Relaxed structures: C2/m Al2O3(100) on F-43m AlP(110)

4 cells of Al2O3(100) on 3 of AlP(110), with [001] along [001]; the film is strained by −0.2% and −2.6% in the plane and +1.6% along its normal. The learned potential PET-MAD placed the film on the substrate, for up to three pairs of terminations. DFT then relaxed up to 6 Å on each side of the interface, with the rest of the substrate held and the rest of the film rigid, and the same atoms of each slab alone.

The interface (94 Al, 96 O and 30 P atoms), relaxed in r2SCAN+rVV10:
220
Lattice="0 5.4636 0 -11.59 0 0 0 0 56" pbc="T T F"
P -7.732 1.223 7.402
P -3.868 1.223 7.402
P -0.005 1.223 7.402
Al -9.663 2.326 8.009
Al -5.799 2.326 8.009
Al -1.936 2.326 8.009
Al -7.728 0.003 9.424
Al -3.864 0.003 9.424
Al -0.001 0.003 9.424
P -9.66 4.099 9.519
P -5.797 4.099 9.519
P -1.934 4.099 9.519
P -7.727 1.342 11.417
P -3.863 1.342 11.417
P 0 1.342 11.417
Al -9.657 2.717 11.456
Al -5.794 2.717 11.456
Al -1.93 2.717 11.456
Al -7.727 0 13.364
Al -3.863 0 13.364
Al 0 0 13.364
P -9.658 4.098 13.364
P -5.795 4.098 13.364
P -1.932 4.098 13.364
P -7.727 1.366 15.295
P -3.863 1.366 15.295
P 0 1.366 15.295
Al -9.658 2.732 15.295
Al -5.795 2.732 15.295
Al -1.932 2.732 15.295
Al -7.727 0 17.227
Al -3.863 0 17.227
Al 0 0 17.227
P -9.658 4.098 17.227
P -5.795 4.098 17.227
P -1.932 4.098 17.227
P -7.727 1.366 19.159
P -3.863 1.366 19.159
P 0 1.366 19.159
Al -9.658 2.732 19.159
Al -5.795 2.732 19.159
Al -1.932 2.732 19.159
Al -11.588 0.004 21.122
Al -7.731 0.005 21.122
P -9.66 4.101 21.073
P -5.802 4.102 21.067
P -1.927 4.102 21.068
Al -3.865 5.461 21.075
P -3.866 1.439 22.982
Al -9.661 2.7 22.968
Al -5.869 2.729 22.986
Al -1.862 2.724 22.984
P -11.568 1.347 23.102
P -7.754 1.349 23.1
Al -3.869 5.185 24.526
P -9.66 4.065 24.832
P -5.864 4.079 24.861
P -1.872 4.075 24.861
Al -11.541 5.36 25.008
Al -7.783 5.378 25.016
O -11.362 5.365 26.938
O -7.951 5.429 26.917
Al -9.726 3.777 27.211
O -11.248 2.774 27.285
O -8.163 2.824 27.302
Al -6.644 3.933 27.386
Al -1.167 3.898 27.372
O -2.552 5.146 27.411
O -5.24 5.157 27.422
O -5.288 2.683 27.46
O -2.536 2.669 27.45
Al -3.906 3.893 27.648
Al -11.197 1.237 28.132
Al -8.181 1.272 28.124
Al -5.323 1.179 28.315
Al -2.481 1.168 28.311
O -9.688 1.185 29.045
O -9.707 4.051 29.108
O -6.825 1.186 29.226
O -0.977 1.168 29.219
O -3.901 1.168 29.329
O -6.803 4.018 29.268
O -1.007 3.999 29.26
O -3.903 3.957 29.447
Al -11.125 3.968 30.181
Al -8.281 3.975 30.177
Al -5.394 3.959 30.326
Al -2.413 3.954 30.325
Al -9.696 1.288 31.047
Al -6.822 1.302 31.093
Al -3.903 1.317 31.14
Al -0.984 1.295 31.092
O -11.111 2.46 31.054
O -8.287 2.467 31.055
O -5.387 2.45 31.17
O -2.416 2.445 31.168
O -11.117 5.42 31.227
O -8.28 5.424 31.228
O -5.38 5.435 31.292
O -2.423 5.431 31.291
O -9.698 1.116 33.032
O -6.8 1.116 33.032
O -3.902 1.116 33.032
O -1.005 1.116 33.032
O -9.697 4.093 33.179
O -6.8 4.093 33.179
O -3.902 4.093 33.179
O -1.005 4.093 33.179
Al -11.146 5.247 33.202
Al -8.249 5.247 33.202
Al -5.351 5.247 33.202
Al -2.454 5.247 33.202
Al -9.698 2.584 34.036
Al -6.8 2.584 34.036
Al -3.903 2.584 34.036
Al -1.005 2.584 34.036
O -11.146 2.544 35.022
O -8.249 2.544 35.022
O -5.351 2.544 35.022
O -2.454 2.544 35.022
O -11.146 5.378 35.074
O -8.249 5.378 35.074
O -5.351 5.378 35.074
O -2.454 5.378 35.074
Al -9.697 5.338 36.06
Al -6.8 5.338 36.06
Al -3.902 5.338 36.06
Al -1.005 5.338 36.06
Al -11.146 2.675 36.894
Al -8.249 2.675 36.894
Al -5.351 2.675 36.894
Al -2.454 2.675 36.894
O -9.697 3.829 36.917
O -6.8 3.829 36.917
O -3.902 3.829 36.917
O -1.005 3.829 36.917
O -9.697 1.342 37.063
O -6.8 1.342 37.063
O -3.902 1.342 37.063
O -1.005 1.342 37.063
O -11.146 2.504 38.828
O -8.249 2.504 38.828
O -5.351 2.504 38.828
O -2.454 2.504 38.828
O -11.146 0.017 38.974
O -8.249 0.017 38.974
O -5.351 0.017 38.974
O -2.454 0.017 38.974
Al -9.697 1.171 38.997
Al -6.8 1.171 38.997
Al -3.902 1.171 38.997
Al -1.005 1.171 38.997
Al -11.146 3.972 39.831
Al -8.249 3.972 39.831
Al -5.351 3.972 39.831
Al -2.454 3.972 39.831
O -9.698 3.932 40.817
O -6.8 3.932 40.817
O -3.903 3.932 40.817
O -1.005 3.932 40.817
O -9.698 1.302 40.869
O -6.8 1.302 40.869
O -3.902 1.302 40.869
O -1.005 1.302 40.869
Al -11.146 1.262 41.855
Al -8.249 1.262 41.855
Al -5.351 1.262 41.855
Al -2.454 1.262 41.855
Al -9.698 4.064 42.69
Al -6.8 4.064 42.69
Al -3.902 4.064 42.69
Al -1.005 4.064 42.69
O -11.146 5.218 42.713
O -8.249 5.218 42.713
O -5.351 5.218 42.713
O -2.454 5.218 42.713
O -11.146 2.73 42.859
O -8.249 2.73 42.859
O -5.351 2.73 42.859
O -2.454 2.73 42.859
O -9.698 3.887 44.617
O -6.8 3.887 44.617
O -3.903 3.887 44.617
O -1.005 3.887 44.617
O -9.698 1.412 44.739
O -6.8 1.412 44.739
O -3.903 1.412 44.739
O -1.005 1.412 44.739
Al -11.147 2.559 44.812
Al -8.249 2.559 44.812
Al -5.352 2.559 44.812
Al -2.454 2.559 44.812
Al -9.698 5.366 45.578
Al -6.801 5.366 45.578
Al -3.903 5.366 45.578
Al -1.006 5.366 45.578
O -11.147 5.333 46.549
O -8.249 5.333 46.549
O -5.352 5.333 46.549
O -2.454 5.333 46.549
O -11.148 2.653 46.708
O -8.25 2.653 46.708
O -5.353 2.653 46.708
O -2.455 2.653 46.708
Al -9.699 2.634 47.73
Al -6.802 2.634 47.73
Al -3.904 2.634 47.73
Al -1.007 2.634 47.73
Al -11.148 5.355 48.372
Al -8.251 5.355 48.372
Al -5.353 5.355 48.372
Al -2.456 5.355 48.372
O -9.701 1.096 48.601
O -6.803 1.096 48.601
O -3.905 1.096 48.601
O -1.008 1.096 48.601
O -9.7 4.158 48.626
O -6.802 4.158 48.626
O -3.905 4.158 48.626
O -1.007 4.158 48.626

The strained slab of C2/m Al2O3(100) alone (64 Al and 96 O atoms), relaxed in r2SCAN+rVV10:
160
Lattice="0 5.4636 0 -11.59 0 0 0 0 34.56" pbc="T T F"
O -11.148 2.741 6.622
O -8.251 2.741 6.622
O -5.353 2.741 6.623
O -2.455 2.741 6.622
O -11.148 5.15 6.597
O -8.251 5.149 6.597
O -5.353 5.149 6.597
O -2.455 5.149 6.597
Al -9.699 3.949 6.846
Al -6.802 3.949 6.846
Al -3.904 3.949 6.846
Al -1.007 3.949 6.846
Al -11.148 1.207 7.494
Al -8.251 1.207 7.494
Al -5.353 1.207 7.494
Al -2.455 1.207 7.494
O -9.699 1.188 8.512
O -6.802 1.188 8.512
O -3.904 1.189 8.512
O -1.007 1.188 8.512
O -9.699 3.973 8.669
O -6.802 3.973 8.669
O -3.904 3.972 8.669
O -1.007 3.973 8.669
Al -11.148 3.94 9.638
Al -8.25 3.94 9.638
Al -5.353 3.94 9.638
Al -2.455 3.94 9.638
Al -9.699 1.282 10.411
Al -6.802 1.282 10.411
Al -3.904 1.282 10.411
Al -1.007 1.282 10.411
O -11.148 2.429 10.471
O -8.25 2.429 10.471
O -5.353 2.429 10.471
O -2.455 2.429 10.471
O -11.148 5.42 10.6
O -8.25 5.42 10.6
O -5.353 5.42 10.6
O -2.455 5.42 10.6
O -9.699 1.109 12.367
O -6.802 1.109 12.367
O -3.904 1.109 12.367
O -1.007 1.109 12.367
O -9.699 4.086 12.513
O -6.802 4.086 12.513
O -3.904 4.086 12.513
O -1.006 4.086 12.513
Al -11.148 5.239 12.536
Al -8.25 5.239 12.536
Al -5.353 5.239 12.536
Al -2.455 5.239 12.536
Al -9.699 2.577 13.37
Al -6.802 2.577 13.37
Al -3.904 2.577 13.37
Al -1.007 2.577 13.37
O -11.148 2.537 14.356
O -8.251 2.537 14.356
O -5.353 2.537 14.356
O -2.455 2.537 14.356
O -11.148 5.371 14.408
O -8.25 5.371 14.408
O -5.353 5.371 14.408
O -2.455 5.371 14.408
Al -9.699 5.331 15.394
Al -6.802 5.331 15.394
Al -3.904 5.331 15.394
Al -1.007 5.331 15.394
Al -11.148 2.668 16.228
Al -8.25 2.668 16.228
Al -5.353 2.668 16.228
Al -2.455 2.668 16.228
O -9.699 3.822 16.251
O -6.802 3.822 16.251
O -3.904 3.822 16.251
O -1.007 3.822 16.251
O -9.699 1.335 16.398
O -6.801 1.335 16.398
O -3.904 1.335 16.398
O -1.006 1.335 16.398
O -11.148 2.497 18.162
O -8.25 2.497 18.162
O -5.353 2.497 18.162
O -2.455 2.497 18.162
O -11.148 0.01 18.308
O -8.25 0.01 18.308
O -5.353 0.01 18.308
O -2.455 0.01 18.308
Al -9.699 1.164 18.331
Al -6.802 1.164 18.331
Al -3.904 1.164 18.331
Al -1.007 1.164 18.331
Al -11.148 3.965 19.166
Al -8.25 3.965 19.166
Al -5.353 3.965 19.166
Al -2.455 3.965 19.166
O -9.699 1.295 20.203
O -6.802 1.295 20.203
O -3.904 1.295 20.203
O -1.007 1.295 20.203
O -9.699 3.925 20.151
O -6.802 3.925 20.151
O -3.904 3.925 20.151
O -1.007 3.925 20.151
Al -11.148 1.255 21.189
Al -8.25 1.255 21.189
Al -5.353 1.255 21.189
Al -2.455 1.255 21.189
Al -9.699 4.056 22.024
Al -6.802 4.056 22.024
Al -3.904 4.056 22.024
Al -1.007 4.056 22.024
O -11.148 5.21 22.047
O -8.25 5.21 22.047
O -5.353 5.21 22.047
O -2.455 5.21 22.047
O -11.148 2.723 22.193
O -8.25 2.723 22.193
O -5.353 2.723 22.193
O -2.455 2.723 22.193
O -9.699 3.88 23.951
O -6.802 3.88 23.951
O -3.904 3.88 23.951
O -1.007 3.88 23.951
O -9.699 1.405 24.073
O -6.802 1.405 24.073
O -3.904 1.405 24.073
O -1.007 1.405 24.073
Al -11.148 2.551 24.146
Al -8.251 2.551 24.146
Al -5.353 2.551 24.146
Al -2.456 2.551 24.146
Al -9.7 5.359 24.912
Al -6.802 5.359 24.912
Al -3.905 5.359 24.912
Al -1.007 5.359 24.912
O -11.148 5.326 25.883
O -8.251 5.326 25.883
O -5.353 5.326 25.883
O -2.456 5.326 25.883
O -11.149 2.646 26.042
O -8.252 2.646 26.042
O -5.354 2.646 26.042
O -2.457 2.646 26.042
Al -9.701 2.627 27.064
Al -6.803 2.627 27.064
Al -3.905 2.627 27.064
Al -1.008 2.627 27.064
Al -11.15 5.348 27.706
Al -8.252 5.348 27.706
Al -5.355 5.348 27.706
Al -2.457 5.348 27.706
O -9.702 1.089 27.935
O -6.804 1.089 27.935
O -3.907 1.089 27.935
O -1.009 1.089 27.935
O -9.701 4.151 27.96
O -6.804 4.151 27.96
O -3.906 4.151 27.96
O -1.009 4.151 27.96
